Relaxed crystal structures

Cs3K2Os2O11 (P1), relaxed in r2SCAN:
{"group": "P1", "cell": {"a": 6.403, "b": 6.237, "c": 9.282, "alpha": 90.26, "beta": 84.67, "gamma": 91.05}, "sites": [["Os", "1a", 0.997, 0, 0], ["Os", "1a", 0.5454, 0.4955, 0.5134], ["K", "1a", 0.4965, 0.4973, 0.0175], ["K", "1a", -0.0418, 0.503, 0.2094], ["Cs", "1a", 0.0317, 0.4992, 0.7567], ["Cs", "1a", 0.4548, -0.0057, 0.2573], ["Cs", "1a", 0.5252, 0.9975, 0.7785], ["O", "1a", 0.1896, 0.2032, 0.0419], ["O", "1a", 0.1946, 0.7936, 0.01], ["O", "1a", 0.7983, 0.2067, 0.011], ["O", "1a", 0.791, 0.795, 0.0323], ["O", "1a", 0.953, -0.0177, 0.2216], ["O", "1a", 1.0237, 0.0003, 0.8083], ["O", "1a", 0.5609, 0.4982, 0.7098], ["O", "1a", 0.5355, 0.4941, 0.3185], ["O", "1a", 0.8212, 0.4951, 0.4883], ["O", "1a", 0.406, 0.7353, 0.5284], ["O", "1a", 0.3995, 0.2548, 0.5297]]}

Rb3Na2Os2O11 (P1), relaxed in r2SCAN:
{"group": "P1", "cell": {"a": 6.091, "b": 5.946, "c": 8.641, "alpha": 90.34, "beta": 82.18, "gamma": 89.49}, "sites": [["Os", "1a", 0, 0, 0], ["Os", "1a", 0.5585, 0.4811, 0.4925], ["Na", "1a", 0.4888, 0.4833, 0.0033], ["Na", "1a", 0.9277, 0.5093, 0.1731], ["Rb", "1a", 0.0384, 0.4881, 0.7361], ["Rb", "1a", 0.4332, 0.9811, 0.2435], ["Rb", "1a", 0.5381, 0.9869, 0.7652], ["O", "1a", 0.1937, 0.2179, 0.0266], ["O", "1a", 0.2086, 0.7746, -0.004], ["O", "1a", 0.7733, 0.2024, 0.0068], ["O", "1a", 0.7676, 0.7502, -0.0052], ["O", "1a", 0.9019, 0.9169, 0.1999], ["O", "1a", 0.0154, 0.9775, 0.7928], ["O", "1a", 0.581, 0.4817, 0.7018], ["O", "1a", 0.5376, 0.4823, 0.2853], ["O", "1a", 0.8497, 0.4703, 0.4498], ["O", "1a", 0.4109, 0.7359, 0.5176], ["O", "1a", 0.4012, 0.2356, 0.5174]]}

Cs3Na2Os2O11 (P1), relaxed in r2SCAN:
{"group": "P1", "cell": {"a": 6.196, "b": 5.961, "c": 9.386, "alpha": 90.48, "beta": 79.83, "gamma": 89.3}, "sites": [["Os", "1a", 0, 0, 0], ["Os", "1a", 0.5957, 0.4802, 0.4716], ["Na", "1a", 0.4872, 0.4821, 0.032], ["Na", "1a", 0.9269, 0.5113, 0.1558], ["Cs", "1a", 0.067, 0.4836, 0.7269], ["Cs", "1a", 0.4045, 0.981, 0.2481], ["Cs", "1a", 0.5558, 0.9852, 0.7564], ["O", "1a", 0.1868, 0.2185, 0.0257], ["O", "1a", 0.2062, 0.7742, 0.9967], ["O", "1a", 0.7751, 0.2001, 0.0047], ["O", "1a", 0.7715, 0.7479, 0.9934], ["O", "1a", 0.8927, 0.9175, 0.1844], ["O", "1a", 0.0333, 0.9779, 0.8071], ["O", "1a", 0.6281, 0.4822, 0.6607], ["O", "1a", 0.5591, 0.4797, 0.2826], ["O", "1a", 0.8823, 0.4727, 0.4158], ["O", "1a", 0.447, 0.7332, 0.5029], ["O", "1a", 0.4444, 0.2334, 0.5028]]}
